Relaxed crystal structures

Pd5Se4 (P21/c), relaxed in r2SCAN+rVV10:
{"group": "P2_1/c", "cell": {"a": 6.663, "b": 4.595, "c": 11.163, "beta": 102.41}, "sites": [["Pd", "2a", 0, 0, 0], ["Pd", "4e", 0.2242, 0.1624, 0.6761], ["Pd", "4e", 0.3296, 0.6697, 0.0035], ["Se", "4e", 0.0869, 0.1356, 0.3634], ["Se", "4e", 0.4859, 0.5457, 0.3558]]}

PtTl (P63/mmc), relaxed in r2SCAN+rVV10:
{"group": "P6_3/mmc", "cell": {"a": 4.219, "c": 5.541}, "sites": [["Pt", "2a", 0, 0, 0], ["Tl", "2c", "1/3", "2/3", 0.25]]}

Pt6Si5 (P21/m), relaxed in r2SCAN+rVV10:
{"group": "P2_1/m", "cell": {"a": 6.169, "b": 3.51, "c": 15.436, "beta": 93.53}, "sites": [["Pt", "2e", 0.0079, 0.25, 0.2815], ["Pt", "2e", 0.1969, 0.25, 0.9984], ["Pt", "2e", 0.2807, 0.25, 0.8216], ["Pt", "2e", 0.3416, 0.25, 0.1736], ["Pt", "2e", 0.5273, 0.25, 0.5766], ["Pt", "2e", 0.8519, 0.25, 0.4482], ["Si", "2e", 0.2224, 0.25, 0.4263], ["Si", "2e", 0.2315, 0.25, 0.6649], ["Si", "2e", 0.5648, 0.25, 0.9359], ["Si", "2e", 0.6842, 0.25, 0.7204], ["Si", "2e", 0.9462, 0.25, 0.1197]]}
